Relaxed point defects in Li3VO4 (Pmn21)

Each is one defect in a periodic cell, named by the atoms that it adds and removes. Nearby atoms may have rearranged, and its site needn't be the most stable one. Unless it was free, the lattice is the bulk crystal's, which may come from another functional.

One V vacancy (Li48O64V15, net moment 1 μB), relaxed in r2SCAN:
127
Lattice="-6.2856 0 9.8462 0 0 19.6925 12.5713 10.8248 -9.8462" pbc="T T T"
Li 7.811 7.228 -5.008
Li 9.423 9.97 -4.976
O 8.008 7.182 -3.052
O 9.408 10.173 -2.991
Li 6.289 6.338 -2.527
Li 7.87 9.062 -2.521
O 6.276 6.158 -0.55
O 7.707 9.101 -0.553
Li 9.405 9.998 -0.07
Li 1.475 1.859 0.002
Li 3.135 4.58 -0.01
Li 4.747 7.234 -0.044
Li 7.809 7.232 -0.047
V 6.29 9.911 -0.018
O 6.292 9.909 1.691
O 1.741 1.714 1.927
O 3.197 4.739 1.943
O 4.574 7.177 1.936
O 8.027 7.168 1.921
O 9.45 10.116 1.91
Li 1.633 3.614 2.343
Li -0.002 0.937 2.412
Li 6.299 6.34 2.44
Li 4.696 9.072 2.402
Li 7.881 9.055 2.398
V 3.159 6.361 2.465
O 3.136 6.377 4.17
O 1.412 3.694 4.324
O 0.004 0.736 4.379
O 4.865 9.136 4.366
O 7.696 9.118 4.361
O 6.282 6.157 4.484
Li -1.557 1.84 4.837
Li 1.564 1.827 4.84
Li 3.133 4.512 4.848
Li 7.892 7.25 4.823
Li 4.691 7.273 4.83
V 0.006 4.51 4.896
V 6.286 9.935 4.906
Li 9.435 9.932 4.857
O 0.025 4.522 6.616
O 6.282 9.918 6.616
O -1.739 1.771 6.838
O 1.729 1.754 6.81
O 3.143 4.755 6.82
Li 6.272 6.377 6.769
O 4.556 7.2 6.811
O 8.004 7.171 6.821
O 9.424 10.122 6.812
Li -0.002 0.947 7.306
Li 1.593 3.64 7.315
Li -1.574 3.659 7.306
V 3.133 6.377 7.336
Li 4.681 9.085 7.313
Li 7.871 9.059 7.312
V -3.161 0.983 7.382
O -3.174 1.014 9.093
O 3.111 6.414 9.05
O 0.001 0.735 9.293
O -1.443 3.728 9.301
O 1.37 3.708 9.271
O 4.855 9.135 9.283
O 7.684 9.098 9.281
Li 3.074 4.59 9.722
Li -1.565 1.842 9.787
Li 1.582 1.836 9.774
V -0.021 4.528 9.832
V 6.281 9.937 9.824
Li 9.431 9.946 9.787
Li 8.035 7.335 9.865
Li 4.473 7.385 9.852
O 0.008 4.515 11.545
O 6.288 9.915 11.528
O -1.719 1.745 11.747
O 1.741 1.757 11.731
O 3.127 4.743 11.722
O 4.58 7.151 11.719
O 8.03 7.171 11.743
O 9.415 10.127 11.758
Li 0.017 0.94 12.245
Li -1.564 3.622 12.24
Li 1.61 3.631 12.229
Li 6.312 6.274 12.193
V -3.124 0.921 12.296
V 3.159 6.343 12.284
Li 4.715 9.037 12.261
Li 7.873 9.057 12.267
O -3.124 0.938 14.004
O 3.162 6.35 13.994
O 0.006 0.734 14.222
O -1.416 3.692 14.189
O 1.407 3.7 14.193
O 6.284 6.132 14.164
O 4.882 9.108 14.21
O 7.702 9.122 14.217
Li -1.555 1.815 14.722
Li 1.569 1.825 14.715
Li 3.159 4.5 14.684
Li 4.753 7.212 14.689
V -0.008 4.48 14.754
V 6.287 9.93 14.756
O -0.022 4.463 16.46
O 6.283 9.914 16.464
O -1.733 1.741 16.671
O 1.718 1.803 16.688
O 3.112 4.727 16.701
O 4.546 7.152 16.658
V -3.148 0.93 17.195
Li -0.002 0.938 17.163
V 3.135 6.354 17.21
Li 4.693 9.047 17.166
Li 1.512 3.677 17.301
Li -1.576 3.638 17.35
O -3.163 0.911 18.901
O 3.147 6.39 18.926
O 0.016 0.702 19.124
O 4.871 9.102 19.137
O -1.717 3.553 19.221
O 1.411 3.764 19.302
Li -1.545 1.744 19.574
O 0.356 4.611 19.75
Li -1.531 3.649 21.182
O 0.195 4.507 21.164
O -1.717 1.703 21.564
V -3.134 0.941 22.126
O -3.137 0.965 23.839
O -1.401 3.707 24.111
